Relaxed crystal structures

Sr2DyOsO6 (C2/m), relaxed in r2SCAN:
{"group": "C2/m", "cell": {"a": 9.976, "b": 5.786, "c": 5.847, "beta": 125.01}, "sites": [["Sr", "4i", 0.2471, 0, 0.7367], ["Dy", "2a", 0, 0, 0], ["Os", "2d", 0, 0.5, 0.5], ["O", "4i", 0.2669, 0, 0.1877], ["O", "8j", 0.0437, 0.2626, 0.311]]}

SrCaGe2O6 (Pmn21), relaxed in r2SCAN:
{"group": "Pmn2_1", "cell": {"a": 7.533, "b": 5.338, "c": 5.349}, "sites": [["Sr", "2a", 0, 0.7588, 0.998], ["Ca", "2a", 0, 0.2748, 0.5049], ["Ge", "4b", 0.2499, 0.2479, -0.0008], ["O", "2a", 0, 0.247, 0.0586], ["O", "2a", 0, 0.7419, 0.4587], ["O", "4b", 0.2198, 0.026, 0.7223], ["O", "4b", 0.2722, 0.4856, 0.2634]]}

SrCaMnGeO6 (Pc), relaxed in r2SCAN:
{"group": "Pn", "cell": {"a": 7.52, "b": 5.332, "c": 5.347, "beta": 90.03}, "sites": [["Sr", "2a", 0, 0.7593, 0.998], ["Ca", "2a", 0, 0.2747, 0.5051], ["Mn", "2a", 0.2501, 0.2484, -0.0008], ["Ge", "2a", 0.7504, 0.2475, -0.0004], ["O", "2a", -0.001, 0.2472, 0.0606], ["O", "2a", 0.0004, 0.7421, 0.4572], ["O", "2a", 0.2187, 0.0252, 0.7222], ["O", "2a", 0.7807, 0.0262, 0.7232], ["O", "2a", 0.2733, 0.487, 0.263], ["O", "2a", 0.7262, 0.4858, 0.2617]]}

SrCaTiGeO6 (Pc), relaxed in r2SCAN:
{"group": "Pn", "cell": {"a": 7.62, "b": 5.403, "c": 5.408, "beta": 89.96}, "sites": [["Sr", "2a", 0, 0.758, 0.998], ["Ca", "2a", 0.0009, 0.2707, 0.5051], ["Ti", "2a", 0.2506, 0.2485, -0.0006], ["Ge", "2a", 0.7505, 0.2486, -0.0005], ["O", "2a", -0.0042, 0.2468, 0.0581], ["O", "2a", 0.0034, 0.7429, 0.4589], ["O", "2a", 0.2208, 0.0193, 0.7213], ["O", "2a", 0.7788, 0.0266, 0.7297], ["O", "2a", 0.2724, 0.4914, 0.2643], ["O", "2a", 0.7268, 0.4849, 0.2563]]}

Sr4Ca4Ti3Ge5O24 (P1), relaxed in r2SCAN:
{"group": "P1", "cell": {"a": 7.6, "b": 7.628, "c": 7.62, "alpha": 89.94, "beta": 89.95, "gamma": 90.02}, "sites": [["Sr", "1a", 0, 0.878, 0.12], ["Sr", "1a", -0.0012, 0.3761, 0.623], ["Sr", "1a", 0.498, 0.3673, 0.1277], ["Sr", "1a", 0.497, 0.8696, 0.6289], ["Ca", "1a", 0.0004, 0.3853, 0.1171], ["Ca", "1a", 0.0009, 0.8872, 0.6193], ["Ca", "1a", 0.4955, 0.3629, 0.6414], ["Ca", "1a", 0.4992, 0.8671, 0.1365], ["Ti", "1a", 0.249, 0.6227, 0.3759], ["Ti", "1a", 0.7492, 0.1241, 0.3752], ["Ti", "1a", 0.7491, 0.6241, 0.8746], ["Ge", "1a", 0.2482, 0.1222, 0.8765], ["Ge", "1a", 0.7487, 0.1221, 0.8764], ["Ge", "1a", 0.7488, 0.6224, 0.3764], ["Ge", "1a", 0.2489, 0.1243, 0.3746], ["Ge", "1a", 0.249, 0.6244, 0.8748], ["O", "1a", 0, 0.1511, 0.9082], ["O", "1a", 0.9945, 0.65, 0.4067], ["O", "1a", 0.4934, 0.1528, 0.4021], ["O", "1a", 0.4934, 0.6515, 0.9034], ["O", "1a", 0.0028, 0.6035, 0.8574], ["O", "1a", 0.0028, 0.1014, 0.3593], ["O", "1a", 0.497, 0.1079, 0.8489], ["O", "1a", 0.5013, 0.6082, 0.3508], ["O", "1a", 0.2208, 0.3685, 0.3527], ["O", "1a", 0.2187, 0.8742, 0.8506], ["O", "1a", 0.7183, 0.5992, 0.6216], ["O", "1a", 0.7207, 0.0997, 0.1203], ["O", "1a", 0.7763, 0.3764, 0.3526], ["O", "1a", 0.7745, 0.8774, 0.8529], ["O", "1a", 0.2771, 0.6014, 0.6299], ["O", "1a", 0.28, 0.0975, 0.1237], ["O", "1a", 0.2703, 0.3717, 0.8887], ["O", "1a", 0.2692, 0.8778, 0.3868], ["O", "1a", 0.7698, 0.135, 0.6296], ["O", "1a", 0.7712, 0.6351, 0.1283], ["O", "1a", 0.7295, 0.3681, 0.8876], ["O", "1a", 0.7266, 0.8696, 0.3867], ["O", "1a", 0.2232, 0.1358, 0.6266], ["O", "1a", 0.2247, 0.634, 0.1207]]}

SrCaGe2O6 (Pmn21), relaxed in r2SCANh:
{"group": "Pmn2_1", "cell": {"a": 7.497, "b": 5.312, "c": 5.324}, "sites": [["Sr", "2a", 0, 0.7569, 0.998], ["Ca", "2a", 0, 0.2706, 0.5036], ["Ge", "4b", 0.25, 0.2481, -0.0011], ["O", "2a", 0, 0.2475, 0.0538], ["O", "2a", 0, 0.7439, 0.4616], ["O", "4b", 0.2223, 0.0229, 0.7253], ["O", "4b", 0.2705, 0.4879, 0.2606]]}

SrCaGe2O6 (Pmc21), relaxed in r2SCAN:
{"group": "Pmc2_1", "cell": {"a": 7.539, "b": 5.35, "c": 5.33}, "sites": [["Ca", "2a", 0, 0.7498, 0.022], ["Sr", "2b", 0.5, 0.7537, 0.992], ["Ge", "4c", 0.2456, 0.7509, 0.5036], ["O", "2a", 0, 0.8062, 0.4954], ["O", "2b", 0.5, 0.71, 0.5031], ["O", "4c", 0.2175, 0.48, 0.2729], ["O", "4c", 0.2676, 0.0197, 0.7335]]}

SrCaAlAsO6 (Cm), relaxed in r2SCAN:
{"group": "Cm", "cell": {"a": 9.135, "b": 5.283, "c": 5.298, "beta": 125.41}, "sites": [["Sr", "2a", 0, 0, 0], ["Ca", "2a", 0.5001, 0, 0.4971], ["Al", "2a", 0.2499, 0, 0.7496], ["As", "2a", 0.7501, 0, 0.2501], ["O", "2a", 0.5048, 0, 0.9613], ["O", "2a", 0.9954, 0, 0.5239], ["O", "4b", 0.2312, 0.259, 0.4805], ["O", "4b", 0.2686, 0.2502, 0.0284]]}

Sr3Ca3Al4Te2O18 (P321), relaxed in r2SCAN:
{"group": "P321", "cell": {"a": 5.387, "c": 13.239}, "sites": [["Sr", "1a", 0, 0, 0], ["Sr", "2d", "1/3", "2/3", 0.6581], ["Ca", "1b", 0, 0, 0.5], ["Ca", "2d", "1/3", "2/3", 0.15], ["Te", "2c", 0, 0, 0.2504], ["Al", "2d", "1/3", "2/3", 0.9256], ["Al", "2d", "1/3", "2/3", 0.4273], ["O", "3e", 0.5288, 0, 0], ["O", "3f", 0.4528, 0, 0.5], ["O", "6g", 0.1995, 0.332, 0.3327], ["O", "6g", 0.7861, 0.6685, 0.1669]]}

Sr2Ca2MnTiGe2O12 (P1), relaxed in r2SCAN:
{"group": "P1", "cell": {"a": 7.572, "b": 7.605, "c": 7.596, "alpha": 89.89, "beta": 90, "gamma": 90}, "sites": [["Sr", "1a", 0, 0.878, 0.12], ["Sr", "1a", -0.0008, 0.3727, 0.6208], ["Sr", "1a", 0.5009, 0.3634, 0.1289], ["Sr", "1a", 0.4986, 0.8714, 0.6279], ["Ca", "1a", 0.0016, 0.3801, 0.1182], ["Ca", "1a", -0.0014, 0.8907, 0.6159], ["Ca", "1a", 0.4976, 0.359, 0.6405], ["Ca", "1a", 0.5024, 0.8685, 0.137], ["Ti", "1a", 0.2504, 0.6215, 0.3755], ["Ti", "1a", 0.7503, 0.6225, 0.874], ["Mn", "1a", 0.7499, 0.1227, 0.3743], ["Mn", "1a", 0.2498, 0.1211, 0.8758], ["Ge", "1a", 0.7504, 0.1212, 0.8763], ["Ge", "1a", 0.75, 0.6207, 0.376], ["Ge", "1a", 0.2502, 0.1229, 0.3737], ["Ge", "1a", 0.2501, 0.6236, 0.8743], ["O", "1a", -0.0005, 0.151, 0.9061], ["O", "1a", 0.9948, 0.648, 0.4066], ["O", "1a", 0.4993, 0.154, 0.4033], ["O", "1a", 0.4949, 0.6512, 0.9036], ["O", "1a", 0.0035, 0.6011, 0.8565], ["O", "1a", -0.0005, 0.0969, 0.3587], ["O", "1a", 0.4997, 0.1045, 0.8517], ["O", "1a", 0.5033, 0.6076, 0.35], ["O", "1a", 0.223, 0.3659, 0.352], ["O", "1a", 0.2178, 0.8728, 0.8491], ["O", "1a", 0.7191, 0.5984, 0.6205], ["O", "1a", 0.7202, 0.0972, 0.1243], ["O", "1a", 0.7808, 0.3701, 0.349], ["O", "1a", 0.7759, 0.8773, 0.8536], ["O", "1a", 0.2791, 0.5997, 0.629], ["O", "1a", 0.2794, 0.0958, 0.1243], ["O", "1a", 0.2732, 0.3701, 0.8884], ["O", "1a", 0.2697, 0.8774, 0.386], ["O", "1a", 0.7721, 0.1345, 0.6246], ["O", "1a", 0.773, 0.6324, 0.1288], ["O", "1a", 0.7296, 0.3659, 0.8858], ["O", "1a", 0.7247, 0.8729, 0.3869], ["O", "1a", 0.2274, 0.1355, 0.6243], ["O", "1a", 0.2251, 0.6319, 0.1207]]}

SrCaMnTiO6 (Pc), relaxed in r2SCAN:
{"group": "Pn", "cell": {"a": 7.609, "b": 5.39, "c": 5.396, "beta": 89.96}, "sites": [["Sr", "2a", 0, 0.7592, 0.998], ["Ca", "2a", 0.0008, 0.2728, 0.5043], ["Ti", "2a", 0.2505, 0.2478, -0.0004], ["Mn", "2a", 0.7504, 0.2491, -0.0007], ["O", "2a", -0.0037, 0.2466, 0.0561], ["O", "2a", 0.0035, 0.7423, 0.4601], ["O", "2a", 0.2215, 0.0218, 0.7191], ["O", "2a", 0.7789, 0.0286, 0.7269], ["O", "2a", 0.2713, 0.4885, 0.2667], ["O", "2a", 0.7284, 0.4819, 0.259]]}

Sr3Ca3Ti2Ge4O18 (P1), relaxed in r2SCAN:
{"group": "P1", "cell": {"a": 7.595, "b": 7.617, "c": 12.048, "alpha": 71.51, "beta": 89.99, "gamma": 89.99}, "sites": [["Sr", "1a", 0, 0.838, 0.08], ["Sr", "1a", 0.0008, 0.1704, 0.4156], ["Sr", "1a", 0.0009, 0.5062, 0.7472], ["Sr", "1a", 0.5009, 0.3304, 0.0853], ["Sr", "1a", 0.499, 0.6622, 0.42], ["Sr", "1a", 0.5016, 0.9918, 0.753], ["Ca", "1a", -0.0025, 0.3535, 0.0765], ["Ca", "1a", 0.003, 0.6827, 0.4132], ["Ca", "1a", 0.0024, 0.0135, 0.7459], ["Ca", "1a", 0.503, 0.8211, 0.0914], ["Ca", "1a", 0.4973, 0.1509, 0.4286], ["Ca", "1a", 0.5027, 0.4904, 0.7585], ["Ti", "1a", 0.2517, 0.1663, 0.9177], ["Ti", "1a", 0.2507, 0.4992, 0.2507], ["Ti", "1a", 0.751, 0.0011, 0.2505], ["Ti", "1a", 0.751, 0.3344, 0.5834], ["Ge", "1a", 0.2503, 0.8319, 0.585], ["Ge", "1a", 0.7506, 0.6686, 0.9161], ["Ge", "1a", 0.7512, 0.8318, 0.5857], ["Ge", "1a", 0.7512, 0.166, 0.9175], ["Ge", "1a", 0.7503, 0.4993, 0.2507], ["Ge", "1a", 0.2505, 0.6688, 0.9152], ["Ge", "1a", 0.2511, 0.0011, 0.2506], ["Ge", "1a", 0.2509, 0.3345, 0.584], ["O", "1a", 0.0017, 0.8504, 0.6062], ["O", "1a", 0.9959, 0.1828, 0.9368], ["O", "1a", 0.9955, 0.5187, 0.2691], ["O", "1a", 0.4997, 0.8254, 0.5679], ["O", "1a", 0.5049, 0.1588, 0.9021], ["O", "1a", 0.5038, 0.4915, 0.2353], ["O", "1a", 0.2205, 0.593, 0.5674], ["O", "1a", 0.2239, 0.9195, 0.9008], ["O", "1a", 0.221, 0.2533, 0.2356], ["O", "1a", 0.273, 0.0768, 0.5932], ["O", "1a", 0.2714, 0.4179, 0.9241], ["O", "1a", 0.272, 0.7498, 0.259], ["O", "1a", 0.2814, 0.724, 0.7499], ["O", "1a", 0.2786, 0.0601, 0.0859], ["O", "1a", 0.2772, 0.3932, 0.4204], ["O", "1a", 0.2264, 0.9292, 0.4186], ["O", "1a", 0.2285, 0.2627, 0.7475], ["O", "1a", 0.2303, 0.597, 0.08], ["O", "1a", 0.5016, 0.6896, 0.9353], ["O", "1a", 0.4959, 0.0219, 0.2692], ["O", "1a", 0.4958, 0.3526, 0.6017], ["O", "1a", 0.9996, 0.6473, 0.9055], ["O", "1a", 0.0042, 0.9807, 0.2414], ["O", "1a", 0.0046, 0.3189, 0.5728], ["O", "1a", 0.7815, 0.9235, 0.8995], ["O", "1a", 0.779, 0.2621, 0.2346], ["O", "1a", 0.7766, 0.595, 0.5702], ["O", "1a", 0.7267, 0.4143, 0.9256], ["O", "1a", 0.7268, 0.7426, 0.2573], ["O", "1a", 0.7316, 0.0737, 0.5927], ["O", "1a", 0.7203, 0.7246, 0.7505], ["O", "1a", 0.7229, 0.0622, 0.0804], ["O", "1a", 0.7222, 0.3946, 0.4149], ["O", "1a", 0.7729, 0.5981, 0.0822], ["O", "1a", 0.7714, 0.9267, 0.4205], ["O", "1a", 0.772, 0.2606, 0.7534]]}

Sr4Ca4Ti3Ge5O24 (I41/a), relaxed in r2SCAN:
{"group": "I4_1/a", "origin": 2, "cell": {"a": 12.868, "c": 12.62}, "sites": [["Sr", "16f", 0.1246, 0.0011, 0.748], ["Ca", "8e", 0, 0.25, 0.3766], ["Ca", "8d", 0, 0, 0.5], ["Ti", "8c", 0, 0, 0], ["Ti", "4b", 0, 0.25, 0.625], ["Ge", "4a", 0, 0.25, 0.125], ["Ge", "16f", 0.1256, 0.0131, 0.2467], ["O", "16f", 0.0359, 0.0681, 0.3336], ["O", "16f", 0.0431, 0.9623, 0.1424], ["O", "16f", 0.2174, 0.1088, 0.1978], ["O", "16f", 0.2062, 0.9183, 0.3], ["O", "16f", 0.9378, 0.1648, 0.5288], ["O", "16f", 0.8992, 0.212, 0.215]]}
